Relaxed structures from a DFT study of Zr(NEtMe)4 adsorbed on α-cristobalite SiO2(101) with 2.4 OSiMe3 and 2.4 OH per nm²

They can include metastable forms and reference structures, such as a clean host or a free molecule. Learned potentials proposed many of the starting structures, and made any amorphous part.

A slab (C24H80N4O64Si36Zr), relaxed in r2SCAN+rVV10 with the first 40 atoms held:
209
Lattice="12.8567 0 0 -2.0524 12.6918 0 0 0 36" pbc="T T F"
H 7.08 2.814 5
H 3.353 5.987 5
H -0.375 9.16 5
H 8.755 12.333 5
H 1.73 0.184 5.474
H 10.859 3.357 5.474
H 7.132 6.53 5.474
H 3.405 9.703 5.474
O 5.86 1.102 6.332
O 2.133 4.275 6.332
O 11.262 7.448 6.332
O 7.535 10.621 6.332
Si 6.589 2.542 6.355
Si 2.862 5.715 6.355
Si -0.866 8.888 6.355
Si 8.264 12.061 6.355
Si 2.254 0.294 6.843
O 9.267 0.518 6.773
Si 11.383 3.467 6.843
O 5.539 3.691 6.773
Si 7.656 6.64 6.843
O 1.812 6.864 6.773
Si 3.929 9.813 6.843
O 10.941 10.037 6.773
O 0 2.816 6.898
O 9.129 5.989 6.898
O 5.402 9.162 6.898
O 1.675 12.335 6.898
Si 5.232 0.017 7.345
O 2.383 1.84 7.29
Si 1.505 3.19 7.345
O 11.512 5.013 7.29
Si 10.634 6.363 7.345
O 7.785 8.186 7.29
Si 6.907 9.536 7.345
O 4.058 11.358 7.29
O 7.806 2.577 7.414
O 4.078 5.75 7.414
O 0.351 8.923 7.414
O 9.48 12.096 7.414
Si 9.104 1.724 7.832
Si 5.376 4.892 7.849
Si 1.646 8.068 7.843
O 10.412 2.67 7.866
O 6.682 5.844 7.865
O 2.958 9.012 7.866
Si 10.776 11.235 7.854
O -0.773 12.186 7.866
O 5.291 0.631 8.835
O 1.567 3.802 8.841
O 10.691 6.986 8.835
O 6.913 10.139 8.858
O 8.869 1.134 9.307
O 5.179 4.306 9.341
O 1.403 7.499 9.331
O 10.56 10.646 9.343
O 0.472 1.873 10.23
O 9.554 5.067 10.192
O 2.1 11.402 10.216
Si 4.82 0.183 10.31
Si 1.11 3.356 10.323
Si 10.222 6.537 10.312
O 5.819 8.235 10.274
Si 6.478 9.71 10.358
O 11.072 0.594 10.66
O 3.57 6.943 10.704
O 3.709 1.229 10.835
Si 9.576 1.179 10.752
O 7.334 3.788 10.801
Si 5.822 4.345 10.823
Si 2.072 7.531 10.797
O -0.145 10.106 10.775
Si -1.654 10.675 10.829
O -0.01 4.384 10.864
O 9.118 7.576 10.86
O 5.38 10.726 10.983
O 6.069 0.225 11.328
Si 12.539 0.903 11.262
O 9.657 2.687 11.337
Si 8.851 4.085 11.273
O 11.471 6.549 11.334
Si 5.041 7.248 11.294
Si 1.35 10.441 11.29
O 2.352 3.402 11.353
O 5.854 5.857 11.411
O 2.148 9.035 11.408
O 7.741 9.736 11.363
O -1.587 12.19 11.403
O 8.695 0.257 11.722
Si 3.603 2.495 11.836
O 4.939 3.403 11.788
Si -0.123 5.673 11.837
O 1.205 6.594 11.775
O 10.32 9.747 11.811
Si 8.984 8.836 11.872
Si 5.289 12.08 11.872
O 12.485 1.561 12.743
H 12.168 2.464 12.845
O 8.949 4.718 12.763
O 4.976 7.877 12.792
O 1.371 11.132 12.758
H 1.073 12.044 12.845
H 8.459 5.526 12.945
H 4.469 8.685 12.915
O 3.386 1.913 13.316
O -0.304 5.154 13.347
H 7.6 2.255 13.431
O 8.747 8.273 13.353
O 5.143 11.789 13.45
H -0.156 8.16 13.704
H 6.511 6.176 13.867
H 6.016 1.792 14.046
H 10.987 7.82 13.953
H 7.988 12.046 14.098
H 9.984 1.101 14.244
H 6.267 9.729 14.215
H -1.893 12.159 14.164
C 7.079 1.819 14.287
H 3.708 4.813 14.333
C -0.883 7.732 14.403
H -1.313 10.508 14.449
H 0.937 3.337 14.585
Si 7.742 0.118 14.668
C 9.614 0.171 14.682
H 5.166 3.945 14.808
Si -0.386 5.985 14.797
C 7.096 6.357 14.77
Si 7.968 8.006 14.796
H 1.945 8.935 14.786
Si 3.213 2.443 14.887
H 7.778 5.518 14.932
H 2.041 6.395 14.877
C 10.978 11.335 14.881
H 0.896 1.633 15.016
C 4.105 4.072 15.031
H 9.947 10.999 15.014
H 7.225 2.499 15.131
C 6.786 9.396 15.113
C 1.394 2.581 15.225
H 0.988 10.358 15.167
H 2.752 10.461 15.167
H 10.304 4.92 15.346
H -0.864 8.356 15.3
C 1.9 9.821 15.439
H 4 0.177 15.481
H 7.322 10.252 15.529
C 1.285 6.093 15.606
H 6.382 6.344 15.6
H 10.015 0.1 15.697
C 11.284 4.986 15.825
H 6.03 9.089 15.841
H 11.674 3.967 15.914
C 3.985 1.148 15.984
H 4.019 4.491 16.037
H 1.616 5.169 16.076
H -0.217 12.029 16.053
H 5.015 1.399 16.239
H 9.809 7.055 16.159
C 9.205 7.961 16.182
H 9.88 8.817 16.177
C -1.276 11.776 16.212
H 1.203 2.845 16.269
H 3.987 11.944 16.279
C 5.049 12.186 16.302
H 1.245 6.877 16.37
H 0.299 0.023 16.538
H 3.321 7.945 16.49
H 5.591 11.3 16.633
H 11.157 5.38 16.835
N 1.906 9.458 16.842
H 3.43 1.024 16.916
H 7.244 0.271 17.06
H 8.661 7.971 17.133
H 3.986 9.464 17.069
C 3.135 8.773 17.194
H 9.353 10.682 17.225
N -1.377 10.788 17.276
H -0.919 7.868 17.654
C 10.188 10.813 17.929
Zr 0.383 10.075 18.114
H 1.518 1.01 18.376
H 10.017 11.773 18.447
C 3.13 8.231 18.612
H -0.14 6.641 18.667
H 2.343 7.485 18.744
C -0.756 7.555 18.698
H 10.117 10.013 18.669
H 3.206 11.466 18.748
H 4.088 7.763 18.846
H 4.732 0.438 18.968
H 11.108 7.278 19.085
N 1.169 11.643 19.179
H 2.845 1.722 19.308
H 2.963 9.026 19.346
C 2.531 12.101 19.326
C 1.947 1.105 19.376
N -0.141 8.617 19.474
C 0.205 12.416 19.948
H 1.228 1.633 20.009
H -0.735 11.849 20.008
H 2.852 12.073 20.38
H 0.856 7.365 20.829
C 0.132 8.2 20.828
H 0.558 12.516 20.988
H -0.788 7.794 21.281
H 1.57 9.756 21.278
C 0.657 9.327 21.697
H -0.079 10.129 21.775
H 0.875 8.963 22.702

A slab (C24H80N4O64Si36Zr), relaxed in r2SCAN+rVV10 with the first 40 atoms held:
209
Lattice="12.8567 0 0 -2.0524 12.6918 0 0 0 36" pbc="T T F"
H 7.08 2.814 5
H 3.353 5.987 5
H -0.375 9.16 5
H 8.755 12.333 5
H 1.73 0.184 5.474
H 10.859 3.357 5.474
H 7.132 6.53 5.474
H 3.405 9.703 5.474
O 5.86 1.102 6.332
O 2.133 4.275 6.332
O 11.262 7.448 6.332
O 7.535 10.621 6.332
Si 6.589 2.542 6.355
Si 2.862 5.715 6.355
Si -0.866 8.888 6.355
Si 8.264 12.061 6.355
Si 2.254 0.294 6.843
O 9.267 0.518 6.773
Si 11.383 3.467 6.843
O 5.539 3.691 6.773
Si 7.656 6.64 6.843
O 1.812 6.864 6.773
Si 3.929 9.813 6.843
O 10.941 10.037 6.773
O 0 2.816 6.898
O 9.129 5.989 6.898
O 5.402 9.162 6.898
O 1.675 12.335 6.898
Si 5.232 0.017 7.345
O 2.383 1.84 7.29
Si 1.505 3.19 7.345
O 11.512 5.013 7.29
Si 10.634 6.363 7.345
O 7.785 8.186 7.29
Si 6.907 9.536 7.345
O 4.058 11.358 7.29
O 7.806 2.577 7.414
O 4.078 5.75 7.414
O 0.351 8.923 7.414
O 9.48 12.096 7.414
Si 9.104 1.724 7.833
Si 5.376 4.892 7.846
Si 1.648 8.066 7.844
O 10.412 2.671 7.865
O 6.682 5.845 7.865
O 2.957 9.014 7.865
Si 10.777 11.235 7.853
O -0.773 12.188 7.866
O 5.263 0.649 8.83
O 1.569 3.795 8.847
O 10.683 6.995 8.833
O 6.912 10.136 8.856
O 8.882 1.13 9.309
O 5.178 4.302 9.334
O 1.427 7.483 9.331
O 10.572 10.641 9.341
O 9.614 5.049 10.197
O 2.158 11.375 10.205
Si 4.847 0.168 10.312
O 0.524 1.853 10.255
Si 1.155 3.338 10.34
Si 10.258 6.529 10.319
O 5.878 8.207 10.299
Si 6.511 9.693 10.359
O 11.111 0.592 10.628
Si 9.611 1.163 10.744
O 7.374 3.773 10.728
O 3.619 6.931 10.693
O -0.104 10.103 10.739
Si 5.858 4.315 10.799
Si 2.117 7.511 10.789
Si -1.617 10.661 10.817
O 3.729 1.161 10.922
O 0.039 4.353 10.917
O 9.151 7.54 10.916
O 5.41 10.694 10.999
O 6.14 0.232 11.269
Si 12.569 0.881 11.267
O 9.679 2.668 11.343
O 2.418 3.382 11.346
Si 8.875 4.066 11.252
O 11.536 6.551 11.301
Si 5.086 7.213 11.304
O 7.799 9.745 11.327
Si 1.39 10.42 11.272
O 5.89 5.815 11.416
O 2.184 9.014 11.395
O -1.559 12.168 11.409
O 8.756 0.218 11.718
O 5.009 3.344 11.761
Si -0.079 5.671 11.848
O 1.265 6.568 11.777
O 10.375 9.721 11.802
Si 5.328 12.072 11.85
Si 3.653 2.472 11.868
Si 9.02 8.84 11.876
O 8.915 4.704 12.744
O 1.408 11.098 12.743
O 12.48 1.521 12.754
O 5.022 7.814 12.812
H 12.132 2.413 12.85
H 8.408 5.507 12.901
H 1.064 11.991 12.851
H 4.558 8.646 12.952
O 3.446 1.984 13.389
H 7.682 2.234 13.383
O -0.301 5.208 13.369
O 8.747 8.351 13.376
O 5.129 11.804 13.422
H -0.148 8.209 13.63
H 3.443 5.049 13.848
H 10.988 7.938 13.901
H 6.054 1.894 13.97
H 6.337 9.842 14.074
C 7.112 1.855 14.235
H 6.624 6.203 14.152
H 9.965 0.967 14.332
C -0.883 7.824 14.345
H 4.986 4.373 14.378
H 7.915 11.905 14.405
H 0.802 3.333 14.523
H 1.931 8.928 14.489
C 3.93 4.474 14.642
Si 7.659 0.126 14.667
C 9.523 0.109 14.841
Si 3.2 2.771 14.844
Si -0.46 6.07 14.792
Si 7.993 8.154 14.841
H 3.126 10.194 14.781
H 1.032 1.664 15.033
H 8.109 5.653 14.975
C 7.331 6.418 14.957
H 1.952 6.468 15.034
C 6.619 9.389 15.023
H 7.286 2.548 15.064
H 10.2 5.019 15.125
H 0.18 10.425 15.099
C 1.376 2.689 15.19
H -0.831 8.465 15.228
C 2.556 9.388 15.267
H 5.723 8.927 15.445
H 1.298 11.716 15.453
H 3.871 5.061 15.56
H 3.27 8.634 15.612
C 11.095 5.139 15.74
C 1.157 6.133 15.703
H 6.925 10.193 15.695
H 9.826 0.153 15.891
H 6.774 6.321 15.894
C 0.78 10.857 15.914
H 11.468 4.137 15.973
H 5.158 1.897 16.133
H 1.456 5.183 16.144
H 9.716 9.428 16.086
H 3.669 12.179 16.057
C 4.074 1.905 16.239
H 1.15 2.966 16.222
C 9.22 8.461 16.208
C 4.752 12.206 16.2
H 9.987 7.692 16.279
H 3.732 0.878 16.372
N 1.75 9.881 16.374
H 1.077 6.87 16.507
H 5.072 11.2 16.479
H -0.871 12.051 16.628
H 10.816 5.616 16.681
H 4.927 7.294 16.799
H 7.015 0.185 17.037
C -0.139 11.342 17.02
H 3.836 2.445 17.163
H 8.679 8.486 17.159
H 3.297 6.903 17.321
H -0.666 7.991 17.543
H -0.69 10.506 17.463
C 4.283 7.216 17.695
H 0.418 11.835 17.821
H 4.849 5.157 18.049
H 6.158 9.083 18.032
N 4.143 8.515 18.328
Zr 2.225 9.298 18.309
H -0.545 6.452 18.392
H 3.446 11.799 18.433
C -0.49 7.546 18.529
C 4.83 6.106 18.59
C 5.384 9.07 18.817
H 5.849 6.32 18.915
N 0.839 7.92 18.965
H 10.277 7.67 19.084
H 5.233 10.101 19.145
H 4.34 0.188 19.208
C 2.891 11.97 19.364
H 4.208 5.984 19.479
C 11.248 7.986 19.471
H 11.24 9.073 19.572
H 5.798 8.518 19.672
N 2.066 10.821 19.675
H 1.314 6.081 19.917
C 1.298 7.164 20.118
H 3.636 12.193 20.139
H 2.32 7.46 20.384
H 11.365 7.553 20.466
H 0.538 11.911 20.611
H 0.491 10.164 20.838
C 1.167 11.022 20.793
H 0.68 7.327 21.011
C 1.871 11.179 22.138
H 2.505 12.067 22.161
H 2.498 10.309 22.343
H 1.14 11.276 22.944

A slab (C24H80N4O64Si36Zr), relaxed in r2SCAN+rVV10 with the first 40 atoms held:
209
Lattice="12.8567 0 0 -2.0524 12.6918 0 0 0 36" pbc="T T F"
H 7.08 2.814 5
H 3.353 5.987 5
H -0.375 9.16 5
H 8.755 12.333 5
H 1.73 0.184 5.474
H 10.859 3.357 5.474
H 7.132 6.53 5.474
H 3.405 9.703 5.474
O 5.86 1.102 6.332
O 2.133 4.275 6.332
O 11.262 7.448 6.332
O 7.535 10.621 6.332
Si 6.589 2.542 6.355
Si 2.862 5.715 6.355
Si -0.866 8.888 6.355
Si 8.264 12.061 6.355
Si 2.254 0.294 6.843
O 9.267 0.518 6.773
Si 11.383 3.467 6.843
O 5.539 3.691 6.773
Si 7.656 6.64 6.843
O 1.812 6.864 6.773
Si 3.929 9.813 6.843
O 10.941 10.037 6.773
O 0 2.816 6.898
O 9.129 5.989 6.898
O 5.402 9.162 6.898
O 1.675 12.335 6.898
Si 5.232 0.017 7.345
O 2.383 1.84 7.29
Si 1.505 3.19 7.345
O 11.512 5.013 7.29
Si 10.634 6.363 7.345
O 7.785 8.186 7.29
Si 6.907 9.536 7.345
O 4.058 11.358 7.29
O 7.806 2.577 7.414
O 4.078 5.75 7.414
O 0.351 8.923 7.414
O 9.48 12.096 7.414
Si 9.108 1.719 7.842
Si 5.375 4.894 7.839
Si 1.649 8.069 7.835
Si 10.774 11.235 7.849
O 10.408 2.676 7.865
O 6.682 5.843 7.866
O 2.957 9.016 7.864
O -0.773 12.184 7.867
O 5.282 0.636 8.843
O 10.683 7.002 8.83
O 6.945 10.15 8.847
O 1.512 3.776 8.862
O 8.947 1.095 9.318
O 5.146 4.304 9.32
O 1.442 7.474 9.314
O 10.539 10.635 9.329
O 9.69 5.028 10.21
O 5.971 8.167 10.243
O 2.132 11.365 10.157
Si 4.851 0.138 10.319
Si 10.302 6.521 10.322
Si 6.564 9.668 10.339
O 0.524 1.857 10.352
Si 1.151 3.344 10.384
O 7.395 3.786 10.593
O 3.682 6.958 10.624
O -0.112 10.037 10.634
Si 2.177 7.519 10.747
O 11.126 0.575 10.8
Si 9.616 1.137 10.787
Si 5.877 4.299 10.756
Si -1.609 10.631 10.781
O 9.175 7.501 10.942
O 3.744 1.132 10.95
O 0.078 4.364 11.032
O 5.438 10.634 10.983
Si 8.864 4.058 11.212
Si 1.363 10.388 11.198
O 6.122 0.135 11.313
O 2.48 3.4 11.306
O 11.598 6.587 11.274
Si 5.147 7.206 11.253
O 2.218 9.025 11.348
O 7.84 9.727 11.321
Si 12.617 0.861 11.378
O 9.628 2.649 11.359
O 5.906 5.788 11.405
O -1.505 12.128 11.389
O 8.728 0.185 11.735
O 5.073 3.296 11.721
O 1.354 6.573 11.743
O 10.402 9.7 11.794
Si 3.685 2.474 11.852
Si -0.023 5.736 11.878
Si 9.051 8.817 11.881
Si 5.337 11.989 11.868
O 8.784 4.709 12.694
O 5.078 7.847 12.744
O 1.287 11.069 12.668
H 0.766 11.876 12.739
O -0.192 1.549 12.826
H 8.358 5.568 12.776
H 4.775 8.758 12.822
H 0.124 8.615 13.311
H 9.01 12.116 13.348
O 3.478 2.06 13.397
O 8.774 8.348 13.385
O 5.152 11.601 13.422
O -0.224 5.513 13.459
H 9.937 1.61 13.612
H 7.644 1.793 13.597
H 12.224 1.23 13.655
H 5.892 1.884 13.66
H 3.991 5.142 13.757
H 11.319 8.319 13.819
C -0.499 8.275 14.141
C 6.775 1.601 14.23
H 1.039 3.745 14.239
H 2.477 7.018 14.244
H 11.516 3.362 14.325
H 5.388 4.215 14.301
C 8.817 12.102 14.432
H 7.036 5.963 14.512
H 7.774 11.793 14.55
H 0.879 0.049 14.63
C 4.366 4.502 14.559
H 2.194 12.402 14.552
C 10.165 1.711 14.679
H 9.864 3.832 14.704
Si 0.065 6.597 14.695
Si 4.642 12.497 14.738
Si 3.339 2.964 14.795
H 6.658 10.014 14.792
H -1.001 10.989 14.775
H 9.456 11.314 14.846
C 10.652 3.119 14.942
Si 8.245 8.086 14.93
H 5.825 8.466 14.925
H 2.861 10.818 14.917
H 8.693 5.619 15.046
H -0.361 8.994 14.952
N 11.154 0.701 15.061
H 6.855 2.271 15.089
C 1.53 3.236 15.065
C 1.869 6.774 15.117
C 2.942 11.883 15.146
H 9.219 1.538 15.206
H 1.05 2.259 15.171
C 7.842 6.287 15.176
C -0.733 11.949 15.24
H 0.354 12.046 15.171
C 6.687 9.037 15.273
H 4.408 5.107 15.468
H 2.288 5.887 15.589
H 1.966 7.604 15.826
H 10.475 7.891 15.944
H 10.937 3.252 15.986
H 1.342 3.79 15.985
H 10.977 5.766 16.033
H 9.975 9.572 15.986
C 9.621 8.545 16.098
C -0.816 5.941 16.199
H 7.473 6.159 16.199
H 2.71 12.028 16.202
H 6.713 12.391 16.233
H 4.997 1.759 16.262
C 3.952 2.059 16.304
C 5.642 12.206 16.283
H 6.578 9.185 16.351
H 3.342 1.182 16.529
H -0.372 4.985 16.482
N -1.17 12.037 16.629
H 5.483 11.194 16.655
H 7.287 0.201 17.034
Zr 12.072 0.501 16.971
H -0.707 6.627 17.043
H 8.341 10.725 16.985
H 3.845 2.756 17.143
H 9.289 8.416 17.131
H -0.705 10.046 17.137
H 0.619 11.19 17.294
C -0.464 11.075 17.456
N -0.356 2.202 18.035
H 10.418 2.5 18.036
C 8.235 10.954 18.047
H 1.708 2.186 18.078
H 11.359 3.989 18.179
H 1.001 3.786 18.28
H 7.161 10.919 18.264
N 8.828 12.235 18.361
C 11.326 2.932 18.477
C 0.89 2.724 18.563
H 8.716 10.14 18.613
C -0.772 11.231 18.933
H 11.021 11.085 19.131
H -0.499 12.233 19.277
H 8.962 1.158 19.539
H -0.209 10.506 19.522
H 11.186 2.894 19.565
C 8.651 12.581 19.763
H 6.514 12.178 19.944
H 11.385 0.706 20.012
C 9.276 0.294 20.128
C 1.041 2.606 20.078
H 0.935 1.567 20.396
H 2.028 2.958 20.387
H 8.952 11.725 20.391
H 0.299 3.202 20.61
H 9.21 0.558 21.186

A slab (C12H48O64Si36), relaxed in r2SCAN+rVV10 with the first 40 atoms held:
160
Lattice="12.8567 0 0 -2.0524 12.6918 0 0 0 29" pbc="T T F"
H 7.08 2.814 5
H 3.353 5.987 5
H -0.375 9.16 5
H 8.755 12.333 5
H 1.73 0.184 5.474
H 10.859 3.357 5.474
H 7.132 6.53 5.474
H 3.405 9.703 5.474
O 5.86 1.102 6.332
O 2.133 4.275 6.332
O 11.262 7.448 6.332
O 7.535 10.621 6.332
Si 6.589 2.542 6.355
Si 2.862 5.715 6.355
Si -0.866 8.888 6.355
Si 8.264 12.061 6.355
Si 2.254 0.294 6.843
O 9.267 0.518 6.773
Si 11.383 3.467 6.843
O 5.539 3.691 6.773
Si 7.656 6.64 6.843
O 1.812 6.864 6.773
Si 3.929 9.813 6.843
O 10.941 10.037 6.773
O 0 2.816 6.898
O 9.129 5.989 6.898
O 5.402 9.162 6.898
O 1.675 12.335 6.898
Si 5.232 0.017 7.345
O 2.383 1.84 7.29
Si 1.505 3.19 7.345
O 11.512 5.013 7.29
Si 10.634 6.363 7.345
O 7.785 8.186 7.29
Si 6.907 9.536 7.345
O 4.058 11.358 7.29
O 7.806 2.577 7.414
O 4.078 5.75 7.414
O 0.351 8.923 7.414
O 9.48 12.096 7.414
Si 9.104 1.722 7.835
Si 5.377 4.891 7.847
Si 1.649 8.069 7.839
O 10.41 2.671 7.866
O 6.681 5.845 7.866
O 2.957 9.016 7.865
Si 10.778 11.235 7.854
O -0.774 12.19 7.865
O 5.281 0.634 8.836
O 10.676 7.001 8.828
O 6.938 10.15 8.846
O 1.519 3.801 8.851
O 8.882 1.123 9.31
O 5.18 4.295 9.333
O 1.431 7.485 9.323
O 10.587 10.639 9.344
O 9.614 5.065 10.218
O 2.122 11.404 10.233
Si 4.841 0.183 10.321
O 0.489 1.886 10.302
Si 10.252 6.549 10.317
O 5.883 8.221 10.258
Si 6.512 9.707 10.34
Si 1.124 3.37 10.36
O 11.096 0.576 10.654
O 7.377 3.767 10.726
O 3.637 6.937 10.667
Si 9.598 1.16 10.752
Si 5.864 4.322 10.797
Si 2.14 7.525 10.77
O -0.109 10.096 10.787
Si -1.618 10.668 10.828
O 3.734 1.211 10.887
O 9.141 7.562 10.901
O 5.401 10.718 10.94
O 0.025 4.375 10.995
O 6.113 0.228 11.311
Si 12.551 0.881 11.295
O 9.684 2.67 11.334
O 2.42 3.428 11.322
Si 8.874 4.065 11.258
O 11.539 6.598 11.285
Si 5.106 7.225 11.271
O 7.775 9.755 11.34
Si 1.391 10.422 11.3
O 5.913 5.831 11.389
O 2.21 9.028 11.373
O -1.552 12.18 11.406
O 8.727 0.239 11.737
Si 3.643 2.509 11.847
O 5.005 3.378 11.779
O 1.286 6.592 11.758
O 10.348 9.745 11.808
Si 5.319 12.058 11.848
Si -0.081 5.737 11.867
Si 9.003 8.851 11.876
O 12.451 1.484 12.797
O 8.908 4.676 12.759
O 5.049 7.832 12.775
O 1.432 11.061 12.791
H 12.072 2.36 12.912
H 8.462 5.512 12.921
H 4.67 8.708 12.9
H 1.079 11.948 12.919
O 3.397 1.997 13.351
O -0.303 5.418 13.427
O 8.732 8.335 13.366
H 0.024 8.505 13.419
O 5.143 11.683 13.4
H 7.668 2.124 13.64
H 11.193 8.223 13.845
H 5.978 1.725 13.95
H 3.889 4.97 14.149
C -0.642 8.158 14.215
H 9.889 0.313 14.299
H 6.4 9.87 14.349
C 6.985 1.676 14.367
H 0.944 3.638 14.396
H 6.892 6.04 14.437
H 2.279 6.831 14.504
H 5.262 3.996 14.672
Si -0.152 6.443 14.742
Si 5.442 12.617 14.755
Si 3.194 2.684 14.857
C 4.221 4.241 14.892
Si 8.108 8.138 14.889
H -0.537 8.864 15.043
H 0.852 2.003 15.051
C 1.379 2.957 15.127
H 8.507 5.646 15.067
C 7.674 6.345 15.141
H 5.677 8.473 15.141
C 6.55 9.126 15.131
C 7.263 12.629 15.15
H 7.016 2.303 15.262
C 1.614 6.535 15.319
H 7.658 11.647 15.414
H 1.979 5.598 15.733
H 10.579 5.673 15.753
H 3.383 11.771 15.807
H 4.19 4.729 15.869
H 9.677 9.749 15.912
H 3.328 0.494 15.996
H 9.504 0.608 15.992
H 4.865 1.352 16.131
C 3.785 1.477 16.139
H 1.196 3.365 16.125
C 11.624 5.707 16.064
H 7.245 6.235 16.142
H 1.693 7.299 16.098
H 10.274 8.104 16.13
C 9.376 8.719 16.121
H 6.595 9.65 16.087
C 4.426 11.856 16.115
H 11.939 4.681 16.269
H 4.784 10.853 16.348
H 11.683 6.27 16.999
H 4.461 12.449 17.031
H 3.496 1.829 17.133
H 8.943 8.697 17.125

The free adsorbate (C12H32N4Zr), relaxed in r2SCAN+rVV10:
49
C12H32N4Zr
Zr -0.048 -0.241 -0.099
C -2.18 1.248 -3.354
C -1.74 1.526 -1.918
N -1.79 0.373 -1.038
C -3.138 -0.085 -0.776
H -1.596 0.433 -3.787
H -3.233 0.964 -3.397
H -2.052 2.136 -3.976
H -2.361 2.342 -1.508
H -0.712 1.914 -1.929
H -3.626 -0.515 -1.661
H -3.132 -0.856 -0.002
H -3.779 0.736 -0.418
C -0.344 3.615 1.106
C -0.146 2.195 1.633
N 0.776 1.381 0.859
C 2.146 1.838 0.918
H -0.688 3.592 0.07
H 0.582 4.189 1.146
H -1.088 4.145 1.704
H 0.188 2.242 2.683
H -1.124 1.691 1.651
H 2.289 2.828 0.466
H 2.794 1.141 0.383
H 2.502 1.903 1.959
C 0.263 -0.9 3.461
C -0.266 -2.063 2.645
N -0.508 -1.706 1.268
C -1.078 -2.805 0.511
H -0.461 -0.085 3.487
H 1.188 -0.509 3.032
H 0.464 -1.212 4.487
H 0.447 -2.905 2.694
H -1.197 -2.437 3.102
H -1.187 -2.541 -0.554
H -2.082 -3.08 0.866
H -0.452 -3.71 0.548
C 2.664 -2.247 0.22
C 2.554 -1.744 -1.209
N 1.427 -0.858 -1.418
C 1.415 -0.354 -2.777
H 3.557 -2.862 0.339
H 1.797 -2.847 0.498
H 2.735 -1.414 0.926
H 2.497 -2.605 -1.896
H 3.485 -1.214 -1.477
H 1.306 -1.162 -3.517
H 2.345 0.184 -3.017
H 0.585 0.339 -2.933
